Relaxed structures: CdSe/ZnSe on Zn0.375Cd0.25Mg0.375Se(001)

Each layer is strained to the substrate's lattice, and an alloy is one quasirandom cell.

A superlattice of the two layers (Cd6Se12Zn6), relaxed in r2SCAN:
24
Lattice="4.1521 0 0 0 4.1521 0 0 0 35.4913" pbc="T T T"
Cd 0 0 0.88
Se 2.076 0 2.493
Cd 2.076 2.076 4.106
Se 0 2.076 5.719
Cd 0 0 7.334
Se 2.076 0 8.949
Cd 2.076 2.076 10.564
Se 0 2.076 12.181
Cd 0 0 13.799
Se 2.076 0 15.417
Cd 2.076 2.076 17.036
Se 0 2.076 18.661
Zn 0 0 19.998
Se 2.076 0 21.339
Zn 2.076 2.076 22.685
Se 0 2.076 24.03
Zn 0 0 25.374
Se 2.076 0 26.716
Zn 2.076 2.076 28.058
Se 0 2.076 29.398
Zn 0 0 30.738
Se 2.076 0 32.076
Zn 2.076 2.076 33.416
Se 0 2.076 34.747
